Relaxed point defects in MgZn4S5 (I-4)

Each is one defect in a periodic cell, named by the atoms that it adds and removes. Nearby atoms may have rearranged, and its site needn't be the most stable one. Unless it was free, the lattice is the bulk crystal's, which may come from another functional.

One S vacancy (Mg5S24Zn20, charge +2), relaxed in r2SCAN:
49
Lattice="0 8.6051 -5.4467 8.6051 0 -5.4467 -4.3026 -4.3026 -8.1701" pbc="T T T"
Zn 1.662 3.442 -16.402
S 3.434 2.596 -15.074
S 0.002 4.307 -14.989
S 5.21 6.079 -15.026
Zn 2.181 1.086 -13.993
Zn -0.9 2.632 -13.632
Mg 4.334 4.299 -13.578
S 0.88 1.802 -12.317
S 2.521 -3.406 -12.243
S -2.55 3.397 -12.193
S 6.129 3.414 -12.225
S 2.56 5.204 -12.213
Mg 0.001 0.018 -10.943
Zn -3.461 1.668 -10.931
Zn 1.702 3.496 -10.923
Zn -1.707 5.105 -10.896
Zn 6.93 5.207 -10.911
Zn 3.459 6.907 -10.885
Zn 3.228 -2.115 -10.548
Zn 5.387 2.117 -10.549
S -3.404 -2.564 -9.596
S 3.381 2.491 -9.613
S 5.192 6.035 -9.59
S 1.713 -0.878 -9.45
S -1.769 0.917 -9.491
S 0.009 4.3 -9.541
S 6.889 0.879 -9.447
Zn -2.171 -1.053 -8.499
Zn -0.78 2.592 -8.171
Zn 7.797 2.637 -8.168
Mg 4.236 4.287 -8.186
Zn 0.857 6.001 -8.17
Zn 0.849 -2.637 -8.127
Zn 5.987 -0.841 -8.136
Zn 2.637 0.827 -8.135
S 0.928 1.763 -6.87
S -0.892 6.854 -6.88
S -0.887 -1.782 -6.813
S 4.32 0.009 -6.787
S 6.062 3.398 -6.779
S 2.53 5.205 -6.752
Mg 0.042 0.019 -5.455
Zn 1.701 3.455 -5.465
Zn 5.101 1.733 -5.424
Mg 0.013 8.584 -5.442
S 3.384 2.547 -4.125
S -0.003 4.295 -4.107
S 1.772 -0.922 -4.049
Zn 2.608 0.809 -2.773

One S vacancy (Mg5S24Zn20, charge -2), relaxed in r2SCAN:
49
Lattice="0 8.6051 -5.4467 8.6051 0 -5.4467 -4.3026 -4.3026 -8.1701" pbc="T T T"
Zn 1.75 3.347 -16.241
S -0.012 4.288 -14.96
S 3.387 2.381 -14.87
Mg 4.309 4.346 -13.742
Mg 4.29 -4.216 -13.631
Zn -0.883 2.585 -13.61
Zn 2.658 0.338 -13.125
S 0.845 1.762 -12.314
S 6.089 3.506 -12.28
S 2.488 -3.502 -12.178
S -2.579 3.417 -12.213
S 2.575 5.179 -12.208
Zn 3.202 -1.296 -11.384
Zn 5.432 1.313 -11.348
Mg -0.006 0.006 -10.876
Zn 1.752 3.387 -10.922
Zn -1.741 5.211 -10.911
Zn 6.91 5.179 -10.91
Zn 3.454 6.899 -10.877
Zn -3.489 1.728 -10.834
S 5.08 -2.427 -9.756
S 3.517 2.383 -9.765
S 0.035 4.346 -9.584
S 5.186 6.036 -9.56
S 1.734 -0.923 -9.471
S -1.75 0.942 -9.503
S -3.364 -2.342 -9.401
S 6.926 0.922 -9.434
Zn 5.993 -0.875 -8.273
Zn 2.611 0.852 -8.259
Mg 4.29 4.161 -8.275
Zn -0.852 2.664 -8.218
Zn 0.864 6.026 -8.187
Zn 0.873 -2.62 -8.145
Zn 7.801 2.606 -8.078
Zn -2.66 -0.328 -7.639
S 0.91 1.785 -6.9
S -0.887 6.877 -6.883
S -0.832 -1.765 -6.841
S 4.285 -0.046 -6.845
S 6.008 3.349 -6.783
S 2.557 5.166 -6.811
Zn 5.156 1.625 -5.458
Zn 1.701 3.453 -5.457
Mg 0.025 0.015 -5.444
S 3.408 2.531 -4.136
S 0.006 4.314 -4.088
S 1.804 -0.833 -3.994
Zn 2.555 0.956 -2.615

One S vacancy (Mg5S24Zn20, charge +1, atomic moments summing to 0.3 μB), relaxed in r2SCAN:
49
Lattice="0 8.6051 -5.4467 8.6051 0 -5.4467 -4.3026 -4.3026 -8.1701" pbc="T T T"
Zn 1.695 3.448 -16.361
S 3.428 2.551 -15.041
S 0.005 4.302 -14.982
S 5.213 6.087 -15.042
Zn 2.463 0.932 -13.746
Zn -0.863 2.605 -13.626
Mg 4.309 4.314 -13.612
S 0.902 1.773 -12.304
S 2.542 -3.4 -12.22
S -2.536 3.401 -12.207
S 6.085 3.405 -12.227
S 2.542 5.206 -12.212
Mg -0.008 0.005 -10.907
Zn -3.455 1.687 -10.917
Zn 1.701 3.476 -10.912
Zn -1.696 5.131 -10.903
Zn 6.91 5.172 -10.909
Zn 3.451 6.908 -10.883
Zn 3.384 -1.83 -10.779
Zn 5.23 1.84 -10.787
S -3.41 -2.541 -9.589
S 3.391 2.508 -9.604
S 5.199 6.062 -9.586
S 1.754 -0.883 -9.48
S -1.786 0.904 -9.476
S 6.848 0.888 -9.48
S 0.006 4.304 -9.535
Zn -2.465 -0.923 -8.286
Zn 0.851 -2.612 -8.159
Zn 6.002 -0.846 -8.157
Zn 2.614 0.84 -8.157
Zn -0.823 2.598 -8.172
Zn 7.77 2.616 -8.175
Mg 4.292 4.29 -8.183
Zn 0.863 6.005 -8.172
S 0.905 1.764 -6.866
S -0.891 6.841 -6.871
S -0.901 -1.769 -6.844
S 4.311 0.002 -6.801
S 6.083 3.399 -6.756
S 2.543 5.195 -6.763
Mg 0.016 0.008 -5.451
Zn 1.699 3.454 -5.463
Zn 5.139 1.709 -5.435
Mg 0.01 8.597 -5.45
S 3.402 2.545 -4.141
S -0.004 4.298 -4.1
S 1.771 -0.894 -4.035
Zn 2.617 0.849 -2.746

One Mg vacancy (Mg4S25Zn20, charge -2), relaxed in r2SCAN:
49
Lattice="0 8.6051 -5.4467 8.6051 0 -5.4467 -4.3026 -4.3026 -8.1701" pbc="T T T"
Zn 1.73 3.519 -16.396
S 3.414 2.534 -15.036
S -0.005 4.292 -14.991
S 5.203 6.07 -15.035
Zn 2.613 0.852 -13.632
Zn -0.922 2.647 -13.566
Mg 4.312 4.303 -13.638
S 2.605 -3.45 -12.26
S 4.299 -0.011 -12.252
S 0.898 1.765 -12.309
S -2.606 3.439 -12.267
S 6.07 3.411 -12.202
S 2.532 5.192 -12.215
Zn -3.409 1.767 -10.955
Zn -1.744 5.08 -10.959
Zn 3.424 -1.788 -10.943
Mg -0.012 -0.004 -10.897
Zn 5.159 1.683 -10.896
Zn 1.689 3.448 -10.892
Zn 6.948 5.231 -10.949
Zn 3.459 6.913 -10.888
S 3.406 2.53 -9.576
S 5.198 6.067 -9.583
S -3.447 -2.604 -9.523
S 1.766 -0.897 -9.488
S -1.775 0.886 -9.478
S 6.831 0.899 -9.48
S -0.001 4.313 -9.529
Zn 0.825 -2.61 -8.18
Zn -2.635 -0.927 -8.226
Zn 2.598 0.838 -8.164
Zn -0.86 2.601 -8.175
Mg 4.314 4.31 -8.165
Zn 6.069 -0.897 -8.136
Zn 7.827 2.574 -8.115
Zn 0.782 6.047 -8.11
S -0.892 -1.765 -6.848
S 4.308 0.004 -6.813
S 0.89 1.769 -6.846
S 6.069 3.405 -6.762
S 2.542 5.202 -6.767
S -0.868 6.909 -6.81
Mg -0.006 -0.008 -5.427
Zn 5.231 1.669 -5.385
Zn 1.709 3.472 -5.433
S 3.414 2.524 -4.138
S -0.007 4.299 -4.085
S 1.776 -0.899 -4.037
Zn 2.525 0.892 -2.67

One Mg vacancy (Mg4S25Zn20, charge -1, atomic moments summing to 0.7 μB), relaxed in r2SCAN:
49
Lattice="0 8.6051 -5.4467 8.6051 0 -5.4467 -4.3026 -4.3026 -8.1701" pbc="T T T"
Zn 1.718 3.493 -16.387
S 3.399 2.537 -15.026
S -0.005 4.303 -14.993
S 5.202 6.081 -15.018
Zn 2.596 0.853 -13.625
Zn -0.918 2.64 -13.613
Mg 4.31 4.304 -13.625
S 4.295 -0.003 -12.257
S 0.87 1.78 -12.317
S 2.598 -3.452 -12.23
S -2.569 3.439 -12.215
S 6.073 3.408 -12.199
S 2.53 5.194 -12.208
Zn 3.442 -1.767 -10.938
Mg -0.01 -0.005 -10.908
Zn -3.463 1.741 -10.939
Zn 5.157 1.686 -10.892
Zn 1.688 3.452 -10.894
Zn -1.732 5.146 -10.929
Zn 6.938 5.22 -10.945
Zn 3.457 6.908 -10.884
S 3.399 2.529 -9.583
S 5.199 6.062 -9.581
S -3.423 -2.596 -9.535
S 1.768 -0.902 -9.498
S -1.787 0.9 -9.501
S 6.831 0.89 -9.477
S -0.01 4.319 -9.534
Zn 0.841 -2.607 -8.177
Zn -2.635 -0.911 -8.219
Zn 2.607 0.834 -8.173
Zn -0.862 2.602 -8.174
Mg 4.314 4.299 -8.169
Zn 6.078 -0.889 -8.122
Zn 7.805 2.553 -8.118
Zn 0.787 6.055 -8.117
S -0.889 -1.751 -6.865
S 0.893 1.763 -6.864
S 4.312 -0.009 -6.813
S 6.075 3.398 -6.755
S 2.533 5.194 -6.77
S -0.851 6.913 -6.786
Mg -0.001 -0.001 -5.43
Zn 5.23 1.657 -5.416
Zn 1.708 3.455 -5.446
S 3.429 2.517 -4.154
S -0.002 4.278 -4.081
S 1.776 -0.898 -4.034
Zn 2.545 0.887 -2.693

One Zn vacancy (Mg5S25Zn19, charge -2), relaxed in r2SCAN:
49
Lattice="0 8.6051 -5.4467 8.6051 0 -5.4467 -4.3026 -4.3026 -8.1701" pbc="T T T"
Zn 1.713 3.463 -16.341
S 3.405 2.526 -15.039
S -0.002 4.301 -14.995
S 5.19 6.053 -15.036
Zn 2.647 0.833 -13.566
Zn -0.858 2.637 -13.594
Mg 4.319 4.28 -13.634
S 4.311 -0.014 -12.275
S 0.883 1.763 -12.3
S 2.539 -3.406 -12.213
S -2.558 3.426 -12.21
S 6.076 3.408 -12.2
S 2.552 5.174 -12.217
Zn -1.655 5.213 -10.95
Zn 3.455 -1.626 -10.922
Zn 5.107 1.64 -10.942
Zn 1.692 3.446 -10.89
Zn 6.914 5.153 -10.907
Zn 3.446 6.891 -10.902
Mg -0.063 0.029 -10.831
Zn -3.37 1.686 -10.848
S -3.386 -2.5 -9.588
S 3.401 2.539 -9.564
S 5.198 6.074 -9.583
S 1.755 -0.903 -9.469
S 6.822 0.906 -9.501
S 0.002 4.311 -9.519
S -1.79 0.875 -9.446
Mg -4.265 -4.219 -8.221
Zn 6.013 -0.859 -8.215
Zn 2.576 0.844 -8.17
Zn -0.88 2.546 -8.22
Mg 4.311 4.303 -8.164
Zn 0.86 6.018 -8.183
Zn 0.794 -2.582 -8.108
Zn 7.816 2.556 -8.14
S -0.915 -1.766 -6.884
S -0.892 6.851 -6.859
S 4.312 -0.007 -6.817
S 0.888 1.769 -6.841
S 6.071 3.411 -6.77
S 2.542 5.213 -6.757
Mg -0.047 -0.056 -5.492
Zn 5.159 1.717 -5.445
Zn 1.698 3.452 -5.439
S 1.775 -0.892 -4.062
S 3.418 2.543 -4.137
S -0.003 4.312 -4.091
Zn 2.532 0.878 -2.7

One Zn vacancy (Mg5S25Zn19, charge -1, atomic moments summing to 0.7 μB), relaxed in r2SCAN:
49
Lattice="0 8.6051 -5.4467 8.6051 0 -5.4467 -4.3026 -4.3026 -8.1701" pbc="T T T"
Zn 1.711 3.453 -16.354
S 3.402 2.527 -15.033
S -0.002 4.297 -15
S 5.185 6.059 -15.03
Zn 2.641 0.825 -13.598
Zn -0.85 2.62 -13.612
Mg 4.304 4.288 -13.627
S 0.899 1.758 -12.312
S 2.543 -3.411 -12.212
S 4.309 0.006 -12.242
S -2.545 3.397 -12.209
S 6.067 3.417 -12.196
S 2.529 5.189 -12.213
Zn 3.456 -1.654 -10.921
Mg -0.056 0.02 -10.853
Zn -3.401 1.675 -10.851
Zn 5.133 1.67 -10.913
Zn 1.687 3.447 -10.902
Zn -1.704 5.182 -10.939
Zn 6.916 5.159 -10.903
Zn 3.445 6.901 -10.898
S -3.363 -2.488 -9.564
S 3.392 2.541 -9.576
S 5.195 6.071 -9.591
S 1.757 -0.897 -9.481
S 6.827 0.906 -9.478
S -0.011 4.318 -9.541
S -1.784 0.892 -9.445
Mg -4.266 -4.232 -8.219
Zn 0.814 -2.594 -8.156
Zn 6.011 -0.858 -8.195
Zn 2.584 0.847 -8.173
Zn -0.886 2.569 -8.204
Mg 4.318 4.301 -8.169
Zn 0.862 6.016 -8.18
Zn 7.821 2.561 -8.128
S -0.889 -1.785 -6.853
S 0.889 1.785 -6.861
S -0.888 6.847 -6.86
S 4.306 -0.002 -6.814
S 6.077 3.401 -6.768
S 2.542 5.204 -6.764
Mg -0.039 -0.009 -5.477
Zn 5.16 1.712 -5.443
Zn 1.701 3.455 -5.441
S 1.764 -0.89 -4.062
S 3.414 2.538 -4.141
S 0 4.305 -4.084
Zn 2.532 0.878 -2.71

One interstitial S atom (Mg5S26Zn20, charge -2), loosely relaxed in r2SCAN:
51
Lattice="0 8.6051 -5.4467 8.6051 0 -5.4467 -4.3026 -4.3026 -8.1701" pbc="T T T"
Zn 1.672 3.448 -16.432
S 4.783 5.415 -16.058
S 3.373 2.47 -15.113
S -0.004 4.267 -14.992
Mg 4.371 4.284 -13.767
Zn 2.643 0.824 -13.688
Zn -0.725 2.468 -13.679
S 6.091 5.818 -13.367
Mg 4.56 -3.957 -12.975
S 2.191 -3.372 -12.354
S 4.259 -0.065 -12.281
S 1.006 1.704 -12.302
S 2.539 5.136 -12.257
S 5.963 3.08 -12.116
S -2.178 3.238 -12.144
Zn 6.815 5.331 -11.234
Zn 3.173 -1.693 -11.041
Zn -3.435 1.682 -10.979
Zn 3.458 6.877 -10.97
Mg -0.042 0.031 -10.897
Zn 1.713 3.443 -10.883
Zn 5.146 1.478 -10.785
Zn -1.576 5.115 -10.774
S 5.179 6.057 -9.652
S 3.399 2.464 -9.582
S -3.386 -2.464 -9.49
S 1.685 -0.903 -9.469
S -1.777 0.907 -9.473
S 6.895 0.847 -9.37
S 0.12 4.323 -9.402
Mg 4.346 4.267 -8.277
Zn 2.54 0.847 -8.179
Zn 7.804 2.646 -8.164
Zn 0.837 -2.654 -8.148
Zn -2.542 -0.813 -8.13
Zn -0.921 2.617 -8.103
Zn 0.869 6.137 -7.991
Zn 6.385 -0.624 -7.689
S -0.852 -1.774 -6.805
S 4.225 0.041 -6.837
S 0.865 1.746 -6.836
S 6.041 3.397 -6.799
S 2.623 5.109 -6.802
S -0.355 7.272 -6.399
Zn 4.898 1.786 -5.524
Zn 1.617 3.48 -5.456
Mg 0.016 -0.01 -5.391
S -0.1 4.337 -4.176
S 3.276 2.59 -4.087
S 1.808 -0.9 -4.035
Zn 2.549 0.849 -2.669

One interstitial S atom (Mg5S26Zn20, charge -1, atomic moments summing to 0.7 μB), relaxed in r2SCAN:
51
Lattice="0 8.6051 -5.4467 8.6051 0 -5.4467 -4.3026 -4.3026 -8.1701" pbc="T T T"
Mg 4.447 4.485 -18.54
Zn 1.691 3.471 -16.383
S 4.573 5.387 -16.111
S 3.38 2.491 -15.049
S 0.007 4.267 -14.96
S 6.196 5.979 -14.165
Mg 4.415 4.366 -13.78
Zn 2.65 0.835 -13.645
Zn -0.739 2.491 -13.634
S 2.181 -3.387 -12.386
S 0.99 1.704 -12.288
S 2.616 5.167 -12.27
S 4.32 0.023 -12.246
S -2.259 3.252 -12.137
S 6.079 3.367 -12.147
Zn 3.107 -1.597 -11.103
Mg -0.077 0.043 -10.882
Zn -3.428 1.696 -10.872
Zn 1.823 3.414 -10.931
Zn 6.92 5.19 -10.909
Zn 3.431 6.881 -10.895
Zn 5.231 1.662 -10.841
Zn -1.563 5.115 -10.801
S 3.47 2.483 -9.575
S 5.176 6.064 -9.6
S 1.666 -0.878 -9.475
S 0.224 4.229 -9.474
S -3.406 -2.554 -9.443
S -1.782 0.897 -9.402
S 6.913 0.931 -9.389
Zn 2.547 0.857 -8.204
Mg 4.319 4.29 -8.207
Zn 0.872 -2.648 -8.145
Zn -2.556 -0.871 -8.097
Zn -0.831 2.626 -8.121
Zn 7.792 2.625 -8.063
Zn 0.833 6.025 -8.035
Zn 6.241 -0.602 -7.796
S -0.838 -1.799 -6.802
S 4.208 -0.005 -6.836
S 0.885 1.726 -6.81
S 6.03 3.414 -6.748
S 2.584 5.128 -6.747
S -0.627 7.018 -6.468
Zn 4.878 1.774 -5.538
Mg 0.012 -0.037 -5.37
Zn 1.634 3.452 -5.431
S 3.282 2.564 -4.064
S 1.781 -0.926 -3.976
S -0.019 4.294 -4.036
Zn 2.564 0.833 -2.644

One interstitial Mg atom (Mg6S25Zn20, charge +2), loosely relaxed in r2SCAN:
51
Lattice="0 8.6051 -5.4467 8.6051 0 -5.4467 -4.3026 -4.3026 -8.1701" pbc="T T T"
Zn 1.682 3.449 -16.34
S 3.382 2.48 -15.067
S -0.005 4.298 -14.979
S 5.197 6.052 -15.011
Mg 4.33 -4.238 -13.584
Zn 2.584 0.822 -13.632
Zn -0.823 2.602 -13.62
Mg 4.067 4.243 -13.632
S 4.305 -0.003 -12.262
S 0.901 1.749 -12.309
S 2.535 -3.425 -12.199
S -2.539 3.377 -12.23
S 6.05 3.445 -12.238
S 2.464 5.226 -12.172
Zn -1.682 5.145 -11.084
Zn 3.35 -1.663 -10.954
Zn 1.773 3.387 -10.965
Mg 0.012 -0.017 -10.899
Zn -3.442 1.7 -10.887
Zn 3.457 6.914 -10.898
Zn 5.102 1.635 -10.845
Zn 6.901 5.165 -10.704
S -3.402 -2.544 -9.596
S 3.407 2.539 -9.577
S 5.16 6.08 -9.563
S 1.774 -0.896 -9.468
S -1.782 0.854 -9.507
S 6.857 0.938 -9.52
S 0.021 4.301 -9.527
Zn 0.817 -2.6 -8.193
Zn -2.625 -0.871 -8.198
Zn 5.949 -0.671 -8.181
Zn 2.594 0.852 -8.179
Zn -0.803 2.409 -8.176
Mg 4.33 4.284 -8.153
Mg -1.71 5.15 -8.192
Zn 1.065 6.072 -8.157
Zn 7.76 2.612 -8.141
S -0.901 -1.733 -6.883
S -0.879 6.859 -6.85
S 4.283 0.02 -6.797
S 0.918 1.765 -6.841
S 6.079 3.38 -6.754
S 2.58 5.175 -6.73
Mg 0.015 -0.004 -5.451
Zn 5.157 1.711 -5.431
Zn 1.723 3.443 -5.432
S 1.797 -0.856 -4.052
S 3.423 2.537 -4.137
S 0.026 4.286 -4.069
Zn 2.628 0.88 -2.726

S in place of one Mg atom (Mg4S26Zn20, charge +2), loosely relaxed in r2SCAN:
50
Lattice="0 8.6051 -5.4467 8.6051 0 -5.4467 -4.3026 -4.3026 -8.1701" pbc="T T T"
Zn 1.698 3.373 -16.319
S 3.422 2.55 -15.029
S 0.007 4.298 -15.012
S 5.231 6.076 -15.014
Zn 2.581 0.886 -13.622
Zn -0.817 2.584 -13.648
Mg 4.292 4.321 -13.605
S 2.547 -3.437 -12.28
S 4.295 0.021 -12.281
S 0.886 1.778 -12.302
S 6.098 3.464 -12.217
S 2.509 5.189 -12.215
S -2.471 3.355 -12.149
Zn 3.524 -1.651 -10.88
Mg 0.002 0.001 -10.909
Zn -3.466 1.657 -10.854
Zn 5.142 1.744 -10.927
Zn 1.688 3.457 -10.896
Zn -1.675 5.201 -10.902
Zn 3.42 6.883 -10.928
Zn 6.866 5.096 -10.771
S -3.48 -2.583 -9.613
S 3.398 2.529 -9.609
S 5.162 6.08 -9.586
S 1.778 -0.934 -9.538
S -1.771 0.866 -9.485
S 6.828 0.908 -9.53
S -0.024 4.318 -9.511
Zn 0.869 -2.608 -8.193
Zn 5.887 -0.742 -8.248
Zn 2.574 0.845 -8.233
Zn -0.857 2.588 -8.162
Zn 7.633 2.621 -8.212
Mg 4.268 4.286 -8.182
Zn 0.962 5.974 -8.224
Zn -2.606 -0.832 -8.138
S -0.897 -1.787 -6.912
S 0.892 1.749 -6.89
S 4.259 0.002 -6.819
S 6.043 3.43 -6.75
S -0.872 7.019 -6.761
S 2.52 5.185 -6.74
Mg -0.02 -0.011 -5.501
S 8.54 0 -5.522
Zn 5.076 1.73 -5.518
Zn 1.694 3.401 -5.473
S 1.739 -0.905 -4.072
S 3.39 2.515 -4.118
S 0.02 4.273 -4.075
Zn 2.633 0.778 -2.782

S in place of one Mg atom (Mg4S26Zn20, charge +4), loosely relaxed in r2SCAN:
50
Lattice="0 8.6051 -5.4467 8.6051 0 -5.4467 -4.3026 -4.3026 -8.1701" pbc="T T T"
Zn 1.726 3.271 -16.281
S 3.442 2.561 -14.983
S 0.073 4.303 -15.027
S 5.274 6.095 -14.965
Zn -0.814 2.58 -13.758
Zn 2.532 0.93 -13.586
Mg 4.316 4.338 -13.562
S 2.817 -3.539 -12.387
S 4.289 0.087 -12.275
S 0.797 1.818 -12.303
S -2.718 3.478 -12.339
S 6.131 3.469 -12.204
S 2.511 5.176 -12.207
Mg 0.014 -0.004 -10.908
Zn 5.146 1.798 -10.895
Zn 1.679 3.46 -10.895
Zn -1.677 5.299 -10.904
Zn 3.433 6.847 -10.927
Zn 3.646 -1.497 -10.769
Zn -3.543 1.603 -10.82
Zn 6.876 5.019 -10.695
S 1.798 -0.94 -9.557
S 3.38 2.535 -9.602
S -0.073 4.313 -9.556
S 5.174 6.06 -9.574
S -1.774 0.905 -9.527
S 6.844 0.897 -9.523
S -3.557 -2.851 -9.347
Zn 0.987 5.924 -8.274
Zn 0.923 -2.597 -8.195
Zn 5.898 -0.7 -8.218
Zn 2.576 0.843 -8.239
Zn -0.852 2.6 -8.165
Zn 7.51 2.629 -8.227
Mg 4.243 4.282 -8.172
Zn -2.517 -0.639 -8.005
S -0.867 -1.769 -6.937
S 0.896 1.748 -6.912
S 4.258 -0.016 -6.804
S 6.039 3.451 -6.715
S 2.481 5.165 -6.733
S -0.79 7.049 -6.608
Zn 5.011 1.754 -5.595
Mg 0.009 0.006 -5.505
S 8.587 0.006 -5.462
Zn 1.704 3.357 -5.473
S 1.738 -0.935 -4.083
S 3.411 2.491 -4.101
S 0.051 4.201 -4.021
Zn 2.809 0.65 -2.905

S in place of one Mg atom (Mg4S26Zn20, charge -2), loosely relaxed in r2SCAN:
50
Lattice="0 8.6051 -5.4467 8.6051 0 -5.4467 -4.3026 -4.3026 -8.1701" pbc="T T T"
Zn 1.771 3.538 -16.467
S 3.423 2.513 -15.083
S 0.007 4.311 -15.078
Zn -0.672 2.443 -13.925
Zn 2.706 0.787 -13.693
Mg 4.26 4.304 -13.665
S 1.022 1.672 -12.389
S 4.32 -0.047 -12.252
S 2.475 -3.286 -12.238
S 6.017 3.433 -12.23
S -3.454 4.136 -12.234
S 2.491 5.191 -12.224
S -1.848 2.803 -12.052
Zn 6.9 5.273 -11.022
Zn 3.345 -1.689 -10.864
Mg -0.069 0.057 -10.909
Zn -3.433 1.553 -10.894
Zn 5.127 1.691 -10.935
Zn 1.564 3.453 -10.949
Zn -1.992 5.312 -10.892
Zn 3.416 6.942 -10.926
S 3.335 2.519 -9.664
S -3.475 -2.583 -9.626
S -0.128 4.355 -9.581
S 5.183 6.112 -9.645
S 1.668 -0.855 -9.457
S 6.798 0.918 -9.513
S 5.069 -2.369 -9.414
S -1.799 0.795 -9.366
Mg 4.331 4.273 -8.316
Zn 0.797 -2.627 -8.181
Zn -2.651 -1.03 -8.196
Zn 2.555 0.879 -8.184
Zn -0.924 2.625 -8.214
Zn 7.801 2.591 -8.197
Zn 0.718 6.058 -8.201
Zn 6.055 -0.777 -8.046
S 2.525 5.133 -6.97
S 0.84 1.807 -6.89
S -0.895 -1.772 -6.834
S 4.25 0.084 -6.794
S 6.052 3.422 -6.846
S -0.85 6.956 -6.819
Mg -0.037 0.034 -5.469
Zn 1.675 3.514 -5.516
Zn 5.134 1.786 -5.421
S 3.343 2.614 -4.168
S -0.059 4.305 -4.176
S 1.74 -0.868 -4.082
Zn 2.51 0.919 -2.742

S in place of one Mg atom (Mg4S26Zn20, charge -4), loosely relaxed in r2SCAN:
50
Lattice="0 8.6051 -5.4467 8.6051 0 -5.4467 -4.3026 -4.3026 -8.1701" pbc="T T T"
Zn 1.642 3.513 -16.471
S 3.357 2.542 -15.151
S -0.019 4.293 -14.996
Zn 2.555 0.847 -13.746
Zn -0.913 2.532 -13.684
Mg 4.247 4.318 -13.743
S -2.753 3.36 -12.505
S 4.232 -0.013 -12.376
S 0.924 1.763 -12.377
S 2.517 -3.433 -12.317
S 5.999 3.386 -12.326
S 2.47 5.196 -12.25
S 7.657 6.944 -12.214
Zn -3.566 1.692 -11.144
Zn 6.868 5.186 -11.053
Zn 3.234 -1.701 -11.027
Mg -0.104 0.082 -10.963
Zn 5.149 1.642 -10.987
S -1.348 3.83 -10.977
Zn 1.567 3.47 -10.909
Zn 3.434 6.916 -10.929
Zn -1.529 6.043 -10.551
S 3.441 2.437 -9.672
S -3.534 -2.648 -9.631
S 4.893 -2.372 -9.578
S 1.643 -0.817 -9.552
S -1.927 0.915 -9.619
S 5.16 6.018 -9.632
S 6.769 0.891 -9.539
S 0.653 4.051 -8.927
Zn 0.006 6.302 -8.789
Zn -2.769 -0.897 -8.444
Zn 0.781 -2.578 -8.224
Zn 2.508 0.881 -8.171
Zn -0.863 2.517 -8.215
Zn 7.744 2.534 -8.215
Mg 4.212 4.248 -8.235
Zn 6 -0.863 -8.136
S -0.984 -1.561 -7.176
S 4.231 0.042 -6.829
S 6.026 3.385 -6.844
S 0.812 1.577 -6.729
S 2.625 5.114 -6.715
Zn 1.686 3.401 -5.548
Zn 5.141 1.699 -5.433
Mg -0.048 -0.263 -5.314
S -0.1 4.213 -4.205
S 3.382 2.554 -4.137
S 1.902 -0.884 -3.995
Zn 2.535 0.905 -2.698

S in place of one Mg atom (Mg4S26Zn20, charge +3, atomic moments summing to 0.7 μB), loosely relaxed in r2SCAN:
50
Lattice="0 8.6051 -5.4467 8.6051 0 -5.4467 -4.3026 -4.3026 -8.1701" pbc="T T T"
Zn 1.739 3.32 -16.325
S 3.456 2.563 -15.028
S 0.072 4.291 -15.019
S 5.245 6.076 -15.01
Zn -0.776 2.577 -13.664
Zn 2.585 0.913 -13.63
Mg 4.304 4.334 -13.589
S 2.648 -3.449 -12.456
S 4.297 0.063 -12.278
S 0.9 1.785 -12.284
S 6.119 3.475 -12.218
S 2.514 5.18 -12.207
S 7.687 7.067 -12.204
S -2.309 3.293 -12.04
Mg 0.024 -0.009 -10.904
Zn 5.144 1.793 -10.91
Zn 1.698 3.468 -10.874
Zn -1.646 5.191 -10.852
Zn 3.417 6.879 -10.939
Zn 3.597 -1.568 -10.833
Zn -3.448 1.629 -10.833
Zn 6.886 5.093 -10.761
S 1.798 -0.954 -9.552
S 3.395 2.537 -9.592
S 5.168 6.088 -9.602
S -3.658 -2.742 -9.461
S -1.755 0.831 -9.465
S 6.821 0.909 -9.541
S 0 4.321 -9.467
Zn 0.899 -2.604 -8.186
Zn 5.885 -0.73 -8.246
Zn 2.563 0.844 -8.245
Zn -0.847 2.578 -8.152
Zn 7.534 2.639 -8.229
Mg 4.232 4.321 -8.19
Zn 0.948 5.996 -8.165
Zn -2.549 -0.77 -8.015
S -0.875 -1.819 -6.891
S 0.897 1.736 -6.885
S 4.239 -0.002 -6.832
S 6.008 3.473 -6.747
S 2.505 5.187 -6.705
Zn 5.015 1.757 -5.588
Mg -0.012 -0.014 -5.491
S 8.473 0.078 -5.545
Zn 1.689 3.38 -5.464
S 1.734 -0.926 -4.063
S 3.394 2.501 -4.096
S 0.029 4.247 -4.043
Zn 2.769 0.682 -2.857

S in place of one Mg atom (Mg4S26Zn20, charge -1, atomic moments summing to 0.7 μB), loosely relaxed in r2SCAN:
50
Lattice="0 8.6051 -5.4467 8.6051 0 -5.4467 -4.3026 -4.3026 -8.1701" pbc="T T T"
Zn 1.652 3.47 -16.403
S 3.37 2.53 -15.06
S 5.147 6.046 -15.074
S -0.052 4.297 -14.983
Zn 2.603 0.818 -13.66
Zn -0.777 2.546 -13.639
Mg 4.288 4.289 -13.648
S -3.486 4.517 -13.097
S 4.282 -0.034 -12.285
S 0.941 1.733 -12.295
S 2.427 -3.415 -12.231
S 6.035 3.387 -12.23
S 2.519 5.182 -12.228
S -2.257 3.276 -11.942
Zn 3.393 -1.776 -10.971
Zn 6.864 5.223 -11.001
Mg -0.019 -0.023 -10.899
Zn 5.126 1.672 -10.929
Zn 1.701 3.45 -10.893
Zn 3.421 6.907 -10.905
Zn -3.515 1.583 -10.848
Zn -1.621 5.239 -10.79
S -3.426 -2.408 -9.735
S 3.397 2.515 -9.595
S 5.153 6.056 -9.606
S 1.752 -0.901 -9.493
S -1.766 0.885 -9.465
S 6.789 0.877 -9.522
S 0.072 4.322 -9.472
Zn 0.838 -2.61 -8.186
Zn -2.627 -0.923 -8.192
Zn 5.989 -0.904 -8.193
Zn 2.572 0.844 -8.183
Zn -0.868 2.617 -8.175
Zn 7.691 2.606 -8.24
Mg 4.263 4.305 -8.195
Zn 0.782 6.088 -8.09
S -0.874 -1.757 -6.855
S 0.875 1.775 -6.865
S -0.975 6.861 -6.897
S 4.265 -0.017 -6.845
S 6.027 3.405 -6.803
S 2.522 5.219 -6.761
Zn 5.132 1.679 -5.48
Zn 1.678 3.47 -5.464
Mg -0.006 0.017 -5.439
S 3.39 2.557 -4.181
S -0.062 4.319 -4.158
S 1.757 -0.89 -4.042
Zn 2.554 0.89 -2.754
